Relaxed point defects in AlIn4As5 (R3m)

Each is one defect in a periodic cell, named by the atoms that it adds and removes. Nearby atoms may have rearranged, and its site needn't be the most stable one. Unless it was free, the lattice is the bulk crystal's, which may come from another functional.

One interstitial As atom (Al7As36In28, charge -1), loosely relaxed in r2SCAN:
71
Lattice="-8.5131 -7.3726 0 2.1283 -11.0588 0 0 -2.4575 17.4045" pbc="T T T"
Al -8.472 -7.378 0.035
Al -4.365 -14.724 0.08
Al -1.952 -11.062 0.056
Al -4.316 -7.407 0.071
Al -0.083 -7.309 0.068
Al -6.102 -11.166 0.172
Al -2.48 -3.819 0.165
As -6.403 -18.48 2.497
As -4.292 -14.776 2.543
As -2.128 -11.098 2.517
As -4.294 -7.41 2.529
As -0.032 -7.396 2.524
As -6.385 -11.118 2.593
As -2.2 -3.753 2.591
In -6.413 -16.029 3.429
In -0.009 -12.329 3.43
In -6.41 -8.641 3.434
In -2.149 -8.645 3.423
In -4.246 -12.338 3.475
In -4.315 -4.98 3.494
In -0.029 -4.966 3.455
As -6.426 -15.977 6.075
As -4.285 -12.285 6.099
As -0.029 -12.285 6.076
As -6.417 -8.593 6.076
As -2.149 -8.595 6.062
As -4.309 -4.924 6.121
As -0.034 -4.909 6.091
In -4.304 -17.213 7.024
In -6.415 -13.528 7.005
In -2.153 -13.516 6.994
In -4.271 -9.819 6.975
In -0.03 -9.837 7.011
In -2.155 -6.152 7.004
In -0.022 -2.453 6.994
As -6.426 -13.466 9.642
As -2.197 -13.465 9.616
As -4.26 -9.769 9.601
As -2.157 -6.093 9.637
As -0.032 -2.416 9.615
As -4.297 -17.166 9.656
As -0.034 -9.783 9.654
In -6.378 -10.986 10.524
In -2.187 -3.618 10.507
In -6.414 -18.409 10.57
In -4.303 -14.712 10.571
In -2.158 -11.024 10.57
In -4.273 -7.333 10.558
In -0.03 -7.326 10.589
As -0.053 -14.682 13.113
As -6.437 -11.021 13.133
As -6.42 -18.399 13.201
As -4.296 -14.708 13.205
As -2.19 -11.036 13.204
As -0.05 -7.353 13.238
As -4.305 -7.327 13.19
In -6.404 -15.952 14.138
In -2.14 -15.935 14.124
In -0.038 -12.258 14.125
In -6.412 -8.591 14.13
In -2.193 -8.586 14.126
In -0.07 -4.891 14.115
In -4.327 -12.261 14.152
As -7.29 -11.862 16.505
As -1.313 -4.464 16.548
As -6.462 -15.973 16.795
As -2.333 -15.952 16.779
As -4.059 -12.312 16.803
As 0.07 -12.159 16.776
As -2.243 -8.622 16.783
As -6.378 -8.5 16.785

One interstitial As atom (Al7As36In28, charge -3), loosely relaxed in r2SCAN:
71
Lattice="-8.5131 -7.3726 0 2.1283 -11.0588 0 0 -2.4575 17.4045" pbc="T T T"
Al -4.56 -15.083 0.009
Al -5.948 -11.133 0.027
Al -0.104 -6.959 0.012
Al -2.434 -3.498 0
As -2.088 -11.055 2.447
As -6.395 -18.474 2.46
As -4.325 -14.825 2.488
As -6.288 -11.083 2.492
As -4.255 -7.38 2.465
As -0.025 -7.29 2.491
As -2.165 -3.676 2.47
In -6.45 -16.016 3.386
In -4.188 -12.346 3.371
In 0.007 -12.302 3.404
In -6.377 -8.622 3.371
In -2.112 -8.61 3.369
In -4.273 -4.929 3.381
In 0.02 -4.854 3.374
As -6.422 -15.984 6.044
As -4.233 -12.311 6.037
As -6.388 -8.608 6.037
As -2.136 -8.593 6.033
As -4.268 -4.921 6.04
As -0.007 -4.881 6.035
As -0.011 -12.29 6.063
In -6.386 -13.518 6.943
In -4.269 -17.213 6.955
In -2.119 -13.541 7.003
In -4.25 -9.85 6.959
In -0.021 -9.843 6.992
In -2.121 -6.142 6.97
In 0.002 -2.448 7.002
As -4.266 -17.187 9.594
As -6.397 -13.508 9.589
As -2.114 -13.522 9.631
As -4.257 -9.824 9.605
As -0.006 -9.818 9.626
As -2.133 -6.097 9.609
As -0.026 -2.453 9.63
In -4.258 -14.732 10.542
In -6.391 -11.055 10.541
In -4.248 -7.361 10.531
In -6.372 -18.431 10.556
In -2.124 -11.065 10.559
In -0.015 -7.358 10.555
In -2.128 -3.677 10.707
As -6.387 -18.415 13.178
As -4.254 -14.726 13.169
As -6.413 -11.072 13.168
As -2.101 -11.04 13.182
As -4.282 -7.32 13.16
As -0.012 -7.331 13.186
As -0.007 -14.731 13.359
In -6.385 -15.956 14.121
In -4.243 -12.266 14.081
In -6.376 -8.615 14.086
In -2.153 -8.572 14.086
In -2.195 -15.982 14.321
In 0.024 -12.215 14.313
In 0.048 -4.936 14.34
As -0.013 -14.796 16.492
As -3.974 -12.27 16.72
As -6.522 -8.864 16.729
As -2.296 -8.385 16.734
As -6.374 -15.939 16.773
As -2.685 -16.182 16.888
As 0.137 -11.732 16.889
As 0.453 -5.225 16.915
Al -1.783 -13.404 17.374
Al -4.27 -9.837 17.396
Al -0.096 -2.766 17.379

One interstitial As atom (Al7As36In28, charge +2, atomic moments summing to 0.5 μB), loosely relaxed in r2SCAN:
71
Lattice="-8.5131 -7.3726 0 2.1283 -11.0588 0 0 -2.4575 17.4045" pbc="T T T"
Al -6.386 -18.429 0.104
Al -4.25 -14.713 0.1
Al -6.38 -11.037 0.096
Al -2.132 -11.042 0.101
Al -4.249 -7.368 0.103
Al 0.008 -7.351 0.092
Al -2.125 -3.663 0.092
As -6.386 -18.411 2.544
As -4.253 -14.729 2.542
As -6.383 -11.046 2.533
As -2.127 -11.041 2.539
As -4.261 -7.351 2.543
As -0.008 -7.358 2.531
As -2.126 -3.67 2.533
In -6.384 -15.956 3.43
In -4.249 -12.278 3.432
In 0.005 -12.279 3.432
In -6.381 -8.599 3.428
In -2.131 -8.59 3.431
In -4.245 -4.902 3.439
In 0.007 -4.907 3.423
As -6.409 -15.941 6.073
As -4.257 -12.285 6.062
As -0.004 -12.282 6.065
As -6.389 -8.635 6.064
As -2.135 -8.59 6.062
As -4.234 -4.896 6.078
As 0.003 -4.915 6.053
In -4.258 -17.217 6.795
In -0.009 -9.835 6.943
In -0.014 -2.477 6.949
In -6.377 -13.493 6.979
In -2.127 -13.503 6.966
In -4.237 -9.843 6.953
In -2.103 -6.151 6.957
As -4.263 -17.156 9.561
As -6.396 -13.472 9.62
As -2.113 -13.499 9.604
As -4.273 -9.868 9.597
As -0.074 -9.766 9.588
As -2.065 -6.098 9.596
As -0.009 -2.507 9.594
In -6.541 -18.501 10.395
In -4.106 -7.436 10.423
In -4.253 -14.653 10.527
In -2.134 -11.069 10.528
In -2.146 -3.676 10.549
In -6.39 -11.039 10.576
In 0.036 -7.348 10.558
As -4.299 -17.658 12.088
As -6.453 -18.435 13.218
As -4.243 -14.733 13.193
As -6.393 -11.085 13.2
As -2.167 -11.074 13.163
As -4.208 -7.374 13.211
As -0.004 -7.344 13.186
As -2.102 -3.698 13.175
In -6.404 -15.924 14.177
In -2.083 -15.94 14.172
In -0.146 -12.371 14.186
In -4.265 -12.296 14.169
In -6.383 -8.718 14.245
In -2.007 -8.679 14.179
In 0.006 -4.913 14.167
As -6.386 -15.947 16.809
As -2.128 -15.948 16.804
As -4.259 -12.265 16.803
As 0.001 -12.264 16.805
As -2.135 -8.579 16.802
As -0.002 -4.896 16.798
As -6.389 -8.577 16.852

One interstitial As atom (Al7As36In28, charge -2, atomic moments summing to 0.5 μB), loosely relaxed in r2SCAN:
71
Lattice="-8.5131 -7.3726 0 2.1283 -11.0588 0 0 -2.4575 17.4045" pbc="T T T"
Al 2.08 -11.065 0.001
Al -4.302 -7.429 0.017
Al -0.115 -7.123 0.034
Al -4.543 -14.877 0.056
Al -6.052 -11.104 0.07
Al -2.665 -3.693 0.12
As -2.114 -11.088 2.438
As -6.396 -18.452 2.488
As -4.319 -14.786 2.523
As -6.362 -11.088 2.514
As -4.283 -7.403 2.486
As -0.03 -7.354 2.497
As -2.218 -3.753 2.542
In -6.431 -16.013 3.431
In -4.224 -12.319 3.407
In -0.008 -12.329 3.354
In -6.404 -8.628 3.406
In -2.136 -8.645 3.369
In -0.016 -4.921 3.4
In -4.32 -4.977 3.466
As -0.013 -12.294 6.033
As -2.129 -8.591 6.024
As -6.424 -15.975 6.073
As -4.246 -12.303 6.058
As -6.406 -8.609 6.06
As -4.294 -4.93 6.103
As -0.017 -4.897 6.051
In -4.244 -9.835 6.936
In -4.291 -17.222 6.995
In -6.393 -13.514 6.969
In -2.114 -13.526 6.999
In -0.025 -9.857 6.983
In -2.128 -6.15 6.981
In -0.022 -2.455 6.995
As -4.269 -17.183 9.625
As -6.402 -13.491 9.607
As -2.123 -13.51 9.634
As -4.225 -9.801 9.567
As -0.008 -9.815 9.623
As -2.131 -6.095 9.624
As -0.023 -2.45 9.628
In -6.381 -18.43 10.547
In -4.267 -14.721 10.544
In -6.35 -11.016 10.488
In -4.246 -7.361 10.524
In -2.125 -11.055 10.557
In -0.012 -7.359 10.553
In -2.133 -3.665 10.658
As -6.348 -11.019 13.097
As -6.384 -18.406 13.17
As -4.262 -14.716 13.172
As -2.131 -11.038 13.184
As -4.28 -7.345 13.151
As -0.017 -7.347 13.188
As 0.001 -14.739 13.302
In -6.384 -15.954 14.114
In -4.261 -12.269 14.136
In -6.387 -8.599 14.113
In -2.158 -8.579 14.101
In 0.095 -4.897 14.138
In -2.169 -15.994 14.191
In 0.014 -12.236 14.179
As -7.71 -12.068 16.62
As -2.63 -16.065 16.778
As -6.478 -15.909 16.768
As -3.98 -12.337 16.764
As 0.107 -11.908 16.773
As -6.441 -8.633 16.758
As -2.297 -8.503 16.755
As -1.847 -4.054 16.767
Al -1.749 -13.627 17.36

One interstitial In atom (Al7As35In29, charge +3), relaxed in r2SCAN:
71
Lattice="-8.5131 -7.3726 0 2.1283 -11.0588 0 0 -2.4575 17.4045" pbc="T T T"
Al -6.382 -18.44 0.115
Al -4.261 -14.744 0.1
Al -6.397 -11.052 0.11
Al -2.122 -11.055 0.115
Al -4.261 -7.378 0.114
Al -0.006 -7.366 0.12
Al -2.122 -3.68 0.104
As -6.385 -18.425 2.549
As -4.26 -14.744 2.536
As -6.386 -11.056 2.543
As -2.129 -11.055 2.546
As -4.262 -7.373 2.548
As -2.132 -3.684 2.537
As -0.005 -7.368 2.551
In -6.381 -15.973 3.435
In -4.252 -12.293 3.426
In 0.006 -12.293 3.428
In -6.384 -8.609 3.437
In -2.127 -8.605 3.432
In -4.253 -4.918 3.426
In 0.002 -4.914 3.429
As -6.406 -15.953 6.076
As -4.258 -12.288 6.057
As 0 -12.287 6.056
As -6.39 -8.637 6.079
As -2.129 -8.6 6.059
As -4.231 -4.903 6.069
As -0.005 -4.912 6.055
In -4.248 -17.217 6.782
In -6.382 -13.498 6.94
In -2.124 -13.507 6.934
In -4.231 -9.845 6.94
In -0.005 -9.846 6.93
In -2.105 -6.163 6.941
In -0.018 -2.477 6.949
As -4.259 -17.198 9.6
As -6.444 -13.482 9.584
As -2.08 -13.497 9.58
As -4.265 -9.886 9.586
As -0.052 -9.788 9.576
As -2.088 -6.116 9.585
As -0.008 -2.502 9.593
In -6.521 -18.502 10.413
In -4.262 -14.595 10.406
In -4.112 -7.462 10.426
In -6.387 -11.058 10.527
In -2.118 -11.069 10.499
In 0.003 -7.378 10.53
In -2.129 -3.697 10.528
In -4.248 -17.21 12.263
As -2.116 -11.063 13.146
As -6.425 -18.426 13.184
As -4.276 -14.719 13.177
As -6.405 -11.111 13.16
As -4.215 -7.392 13.198
As -0.054 -7.326 13.164
As -2.083 -3.672 13.159
In -6.509 -15.906 14.226
In -2.015 -15.918 14.226
In -0.103 -12.367 14.213
In -4.244 -12.153 14.202
In -6.377 -8.733 14.221
In -2.003 -8.691 14.21
In -0.002 -4.917 14.187
As -6.398 -15.963 16.832
As -2.135 -15.964 16.831
As -4.261 -12.292 16.81
As 0.005 -12.274 16.82
As -6.393 -8.599 16.828
As -2.145 -8.595 16.818
As -0.008 -4.907 16.807

One interstitial In atom (Al7As35In29, charge +1), relaxed in r2SCAN:
71
Lattice="-8.5131 -7.3726 0 2.1283 -11.0588 0 0 -2.4575 17.4045" pbc="T T T"
Al -4.262 -14.746 0.061
Al -6.402 -11.04 0.112
Al -2.08 -11.03 0.114
Al -4.269 -7.427 0.114
Al -0.056 -7.347 0.116
Al -2.093 -3.692 0.106
Al -0.013 -0.028 0.106
As -6.397 -18.44 2.546
As -4.263 -14.74 2.501
As -2.124 -3.692 2.547
As -6.394 -11.051 2.553
As -2.128 -11.051 2.555
As -4.26 -7.378 2.552
As -0.011 -7.366 2.556
In -6.386 -15.984 3.427
In -4.256 -12.289 3.441
In -4.259 -4.919 3.428
In -0.006 -12.301 3.458
In -6.383 -8.6 3.455
In -2.126 -8.605 3.472
In 0.006 -4.92 3.472
As -6.387 -15.982 6.061
As -4.263 -12.279 6.076
As -0.008 -12.288 6.087
As -6.375 -8.589 6.08
As -2.13 -8.591 6.097
As -4.273 -4.896 6.058
As 0.001 -4.907 6.1
In -4.25 -17.202 6.975
In -6.375 -13.539 6.962
In -2.134 -13.517 6.984
In -4.249 -9.831 6.989
In 0.007 -9.837 6.979
In -2.145 -6.13 6.961
In 0.016 -2.446 6.964
As -4.252 -17.203 9.616
As -6.378 -13.553 9.602
As -2.137 -13.512 9.629
As -4.249 -9.826 9.634
As -0.005 -9.841 9.623
As -2.162 -6.127 9.598
As 0.027 -2.43 9.601
In -6.375 -11.097 10.45
In -0.026 -7.372 10.449
In -2.097 -3.671 10.45
In -6.371 -18.42 10.534
In -4.241 -14.771 10.539
In -2.123 -11.068 10.538
In -4.259 -7.379 10.546
As 0.204 -14.565 13.089
As -6.349 -11.294 13.091
As -0.269 -7.305 13.089
As -6.364 -18.361 13.19
As -4.234 -14.786 13.198
As -2.14 -11.076 13.183
As -4.29 -7.348 13.205
In -6.686 -15.761 14.078
In -1.793 -15.803 14.085
In -6.402 -8.941 14.077
In -4.184 -12.356 14.18
In 0.023 -12.181 14.176
In -2.23 -8.671 14.176
In 0 -4.93 14.155
In -4.262 -17.182 14.802
As -6.499 -15.911 16.804
As -2.026 -15.913 16.804
As -4.247 -12.319 16.81
As 0.013 -12.248 16.809
As -6.398 -8.718 16.798
As -2.181 -8.608 16.809
As 0.005 -4.915 16.785

As in place of one Al atom (Al6As36In28, charge +2), loosely relaxed in r2SCAN:
70
Lattice="-8.5131 -7.3726 0 2.1283 -11.0588 0 0 -2.4575 17.4045" pbc="T T T"
As -6.378 -18.433 0.13
Al -4.293 -14.694 0.111
Al -6.319 -11.058 0.115
Al -2.149 -11.123 0.115
Al -4.217 -7.422 0.115
Al 0.007 -7.319 0.107
Al -2.185 -3.703 0.11
As -4.24 -14.718 2.539
As -6.387 -11.061 2.545
As -2.14 -11.038 2.543
As -4.243 -7.347 2.546
As -0.027 -7.345 2.537
As -2.127 -3.683 2.541
As -6.382 -18.406 2.585
In -6.385 -15.876 3.45
In -4.249 -12.275 3.486
In -0.052 -12.307 3.469
In -6.318 -8.626 3.464
In -2.126 -8.595 3.485
In -4.25 -4.904 3.483
In 0.002 -4.902 3.482
As -6.39 -15.989 6.066
As -4.255 -12.288 6.099
As 0.014 -12.272 6.091
As -6.396 -8.591 6.084
As -2.143 -8.599 6.099
As -4.255 -4.907 6.097
As -0.007 -4.919 6.096
In -4.249 -17.2 6.986
In -6.381 -13.528 6.977
In -2.112 -13.515 6.995
In -4.263 -9.839 6.999
In -0.005 -9.82 6.999
In -2.129 -6.151 7.003
In 0.009 -2.469 6.998
As -4.258 -17.203 9.614
As -6.384 -13.526 9.608
As -2.122 -13.511 9.629
As -4.254 -9.832 9.632
As -0.003 -9.82 9.632
As -2.138 -6.153 9.634
As -0.001 -2.457 9.63
In -6.379 -18.433 10.507
In -4.248 -14.751 10.509
In -6.378 -11.073 10.503
In -2.116 -11.064 10.531
In -4.264 -7.384 10.525
In 0.009 -7.361 10.531
In -2.122 -3.7 10.514
As -6.391 -18.404 13.155
As -0.021 -14.762 13.162
As -4.256 -14.743 13.154
As -6.369 -11.081 13.152
As -2.124 -11.061 13.185
As -4.273 -7.381 13.181
As -0.01 -7.378 13.185
In 0.03 -12.311 14.029
In -6.413 -8.63 14.016
In 0.004 -4.902 14.033
In -6.371 -15.958 14.083
In -2.143 -15.99 14.079
In -4.238 -12.308 14.082
In -2.137 -8.61 14.08
As -2.155 -15.999 16.744
As -6.407 -15.94 16.745
As -4.225 -12.29 16.746
As -0.029 -12.27 16.734
As -6.378 -8.587 16.73
As -2.142 -8.591 16.742
As -0.001 -4.951 16.729

In in place of one As atom (Al7As34In29, charge -2), loosely relaxed in r2SCAN:
70
Lattice="-8.5131 -7.3726 0 2.1283 -11.0588 0 0 -2.4575 17.4045" pbc="T T T"
Al -4.25 -14.738 0.085
Al -6.38 -11.057 0.068
Al -2.107 -11.049 0.06
Al -8.509 -7.387 0.057
Al -4.263 -7.379 0.091
Al 0.002 -7.377 0.071
Al -2.126 -3.688 0.075
As -6.385 -18.46 2.499
As -4.262 -14.735 2.526
As -6.381 -11.059 2.511
As -2.099 -11.031 2.501
As -4.27 -7.377 2.538
As 0.004 -7.367 2.515
As -2.148 -3.682 2.512
In -6.382 -16.012 3.421
In -4.217 -12.267 3.42
In -0.011 -4.903 3.423
In 0.004 -12.296 3.461
In -6.385 -8.621 3.466
In -2.118 -8.589 3.459
In -4.264 -4.92 3.459
As -6.391 -15.984 6.021
As -4.248 -12.274 6.021
As -0.01 -4.904 6.022
As -0.004 -12.291 6.087
As -6.384 -8.608 6.09
As -2.124 -8.584 6.082
As -4.268 -4.918 6.084
In -4.276 -17.206 7.007
In -6.378 -13.52 6.971
In -2.144 -13.518 7.007
In -4.236 -9.847 7.011
In 0.016 -9.832 7.002
In -2.11 -6.128 7.014
In 0.005 -2.48 7.02
As -4.244 -17.26 9.637
As -2.1 -13.625 9.639
In -6.392 -13.508 9.648
As -0.118 -9.869 9.632
As -4.208 -9.783 9.642
As -2.144 -6.122 9.645
As 0.042 -2.368 9.649
In -6.441 -18.363 10.503
In -2.175 -11.183 10.514
In -4.231 -7.363 10.54
In -2.034 -3.673 10.51
In -4.255 -14.814 10.574
In -6.34 -11.015 10.556
In -0.025 -7.422 10.556
As -6.388 -18.402 13.168
As -4.216 -14.776 13.236
As -2.144 -11.074 13.175
As -6.376 -11 13.226
As -4.256 -7.366 13.197
As -0.053 -7.402 13.226
As -2.107 -3.684 13.172
In -6.388 -15.959 14.104
In -2.086 -15.982 14.131
In -4.265 -12.308 14.097
In 0.013 -12.288 14.073
In -6.389 -8.574 14.132
In -2.148 -8.636 14.135
In 0.031 -4.932 14.078
As 0.01 -12.279 16.741
As -0.004 -4.92 16.749
As -6.389 -15.969 16.773
As -2.117 -15.967 16.788
As -4.254 -12.283 16.769
As -6.39 -8.582 16.793
As -2.148 -8.61 16.795

In in place of one As atom (Al7As34In29, charge -1, atomic moments summing to 0.6 μB), loosely relaxed in r2SCAN:
70
Lattice="-8.5131 -7.3726 0 2.1283 -11.0588 0 0 -2.4575 17.4045" pbc="T T T"
Al -4.247 -14.74 0.075
Al -6.375 -11.06 0.069
Al -2.102 -11.054 0.062
Al -8.509 -7.387 0.057
Al -4.255 -7.38 0.092
Al 0.002 -7.378 0.064
Al -2.131 -3.689 0.079
As -6.385 -18.462 2.496
As -4.257 -14.737 2.514
As -6.38 -11.058 2.513
As -2.095 -11.038 2.503
As -4.263 -7.376 2.539
As -0.002 -7.371 2.509
As -2.153 -3.679 2.516
In -6.38 -16.009 3.384
In -4.217 -12.273 3.401
In -0.014 -4.907 3.4
In 0.009 -12.294 3.461
In -6.382 -8.616 3.454
In -2.12 -8.598 3.456
In -4.265 -4.921 3.453
As -6.39 -16.009 5.986
As -4.248 -12.293 6.005
As -0.025 -4.917 6.006
As 0.006 -12.293 6.093
As -6.389 -8.605 6.086
As -2.138 -8.609 6.089
As -4.27 -4.92 6.08
In -6.391 -13.551 6.885
In -4.275 -17.204 7.001
In -2.135 -13.521 6.99
In -4.262 -9.872 6.988
In 0.019 -9.83 6.99
In -2.122 -6.148 6.991
In 0.015 -2.498 6.997
As -4.265 -17.181 9.641
In -6.37 -13.536 9.57
As -2.036 -13.53 9.627
As -4.275 -9.877 9.636
As -0.022 -9.768 9.633
As -2.23 -6.15 9.629
As 0.039 -2.417 9.642
In -6.409 -18.379 10.524
In -2.109 -11.078 10.517
In -4.319 -7.419 10.537
In -2.06 -3.699 10.526
In -4.169 -14.701 10.596
In -0.095 -7.298 10.607
In -6.403 -11.027 10.692
As -6.384 -18.414 13.175
As -4.206 -14.771 13.239
As -2.129 -11.069 13.171
As -4.258 -7.379 13.187
As -0.043 -7.395 13.246
As -2.106 -3.689 13.177
As -6.377 -11.028 13.305
In -6.374 -15.966 14.103
In -2.081 -15.994 14.13
In -4.23 -12.317 14.124
In 0.016 -12.293 14.083
In -6.384 -8.564 14.148
In -2.152 -8.64 14.139
In 0.004 -4.941 14.129
As 0.011 -12.282 16.743
As -6.386 -15.971 16.766
As -2.117 -15.97 16.781
As -4.245 -12.284 16.782
As -6.386 -8.588 16.796
As -2.144 -8.606 16.791
As -0.006 -4.923 16.778

One interstitial Al atom (Al17As80In64, charge +3), relaxed in r2SCAN:
161
Lattice="-17.0262 0 0 -8.5131 -14.7451 0 -8.5131 4.915 17.4045" pbc="T T T"
Al -23.407 -11.069 0.088
Al -19.152 -11.062 0.088
Al -14.894 -11.053 0.065
Al -10.635 -11.062 0.088
Al -21.272 -7.395 0.093
Al -17.015 -7.378 0.067
Al -12.774 -7.379 0.066
Al -8.515 -7.396 0.093
Al -19.13 -3.684 0.093
Al -14.894 -3.686 0.087
Al -10.659 -3.683 0.093
Al -6.381 -3.688 0.094
Al -17.016 0.002 0.088
Al -12.773 0.002 0.088
Al -8.524 0.013 0.093
Al -4.239 0.014 0.093
As -23.408 -11.059 2.537
As -19.153 -11.06 2.536
As -14.896 -11.061 2.509
As -10.637 -11.059 2.536
As -21.277 -7.37 2.532
As -17.026 -7.371 2.51
As -12.766 -7.371 2.51
As -8.514 -7.37 2.532
As -19.152 -3.69 2.532
As -14.896 -3.684 2.535
As -10.64 -3.69 2.532
As -6.383 -3.685 2.533
As -17.024 0.001 2.537
As -12.768 0 2.537
As -8.508 0.003 2.532
As -4.257 0.003 2.532
In -25.534 -12.29 3.448
In -21.284 -12.29 3.446
In -17.021 -12.284 3.436
In -12.771 -12.283 3.436
In -23.409 -8.599 3.435
In -19.147 -8.601 3.436
In -14.896 -8.602 3.419
In -10.645 -8.6 3.434
In -21.281 -4.915 3.446
In -17.022 -4.921 3.436
In -12.77 -4.921 3.435
In -8.512 -4.915 3.445
In -19.156 -1.231 3.436
In -14.896 -1.225 3.447
In -10.637 -1.231 3.436
In -6.383 -1.227 3.446
As -25.554 -12.278 6.101
As -21.265 -12.28 6.099
As -17.014 -12.281 6.067
As -12.78 -12.28 6.067
As -23.411 -8.589 6.069
As -19.141 -8.597 6.067
As -14.899 -8.604 6.058
As -10.654 -8.596 6.066
As -21.281 -4.915 6.076
As -17.024 -4.932 6.067
As -12.77 -4.932 6.067
As -8.512 -4.915 6.076
As -14.896 -1.25 6.101
As -19.163 -1.236 6.07
As -10.629 -1.237 6.069
As -6.382 -1.228 6.076
In -14.897 1.227 6.899
In -25.546 -9.803 6.957
In -21.277 -9.804 6.957
In -17.02 -9.829 6.983
In -12.777 -9.827 6.982
In -14.897 -6.155 6.981
In -23.41 -6.134 6.984
In -19.157 -6.145 6.982
In -10.637 -6.144 6.981
In -21.29 -2.463 6.985
In -17.046 -2.48 6.959
In -12.747 -2.48 6.959
In -8.502 -2.463 6.984
In -19.181 1.219 6.958
In -10.613 1.218 6.958
In -6.383 1.225 6.983
As -25.595 -9.792 9.602
As -21.231 -9.795 9.6
As -17.016 -9.827 9.623
As -12.783 -9.825 9.622
As -19.143 -6.152 9.622
As -14.898 -6.161 9.621
As -10.65 -6.151 9.62
As -23.408 -6.137 9.623
As -21.283 -2.461 9.625
As -17.025 -2.527 9.602
As -12.761 -2.527 9.603
As -8.502 -2.462 9.624
As -6.383 1.238 9.623
As -19.211 1.261 9.601
As -10.582 1.254 9.601
As -14.896 1.226 9.754
In -23.413 -10.902 10.425
In -17.165 -0.083 10.427
In -12.63 -0.084 10.429
In -27.691 -11.044 10.543
In -19.135 -11.05 10.542
In -25.539 -7.34 10.535
In -21.279 -7.344 10.538
In -23.405 -3.687 10.548
In -19.175 -3.707 10.537
In -14.894 -3.717 10.543
In -10.609 -3.707 10.536
In -21.307 -0.013 10.537
In -8.483 -0.015 10.538
In -14.899 -11.058 10.552
In -17.022 -7.379 10.551
In -12.771 -7.376 10.551
Al -14.901 1.225 12.294
As -16.955 0.041 13.144
As -12.837 0.046 13.144
As -14.894 3.598 13.143
As -29.804 -7.378 13.186
As -25.561 -7.381 13.174
As -21.264 -7.383 13.176
As -17.018 -7.378 13.187
As -27.684 -3.704 13.174
As -23.407 -3.684 13.186
As -19.132 -3.701 13.176
As -14.893 -3.746 13.175
As -25.537 0.022 13.176
As -21.282 0.024 13.175
As -23.411 3.694 13.187
As -19.204 3.719 13.175
As -10.589 3.717 13.174
In -27.688 -8.582 14.142
In -19.134 -8.583 14.141
In -14.898 -8.604 14.131
In -23.414 -8.5 14.143
In -25.529 -4.911 14.121
In -21.284 -4.913 14.12
In -17.027 -4.943 14.141
In -12.763 -4.945 14.143
In -19.246 -1.284 14.148
In -10.55 -1.287 14.145
In -23.408 -1.233 14.12
In -21.307 2.467 14.14
In -8.488 2.466 14.14
In -14.894 -1.372 14.206
In -17.151 2.527 14.207
In -12.642 2.53 14.209
As -31.922 -8.604 16.781
As -27.672 -8.601 16.786
As -23.409 -8.623 16.775
As -19.145 -8.601 16.785
As -29.794 -4.924 16.786
As -25.54 -4.919 16.77
As -21.275 -4.92 16.77
As -17.021 -4.925 16.785
As -27.68 -1.222 16.776
As -23.408 -1.226 16.769
As -19.135 -1.222 16.778
As -14.894 -1.235 16.819
As -25.532 2.46 16.784
As -21.286 2.46 16.784
As -17.027 2.457 16.819
As -12.764 2.457 16.821
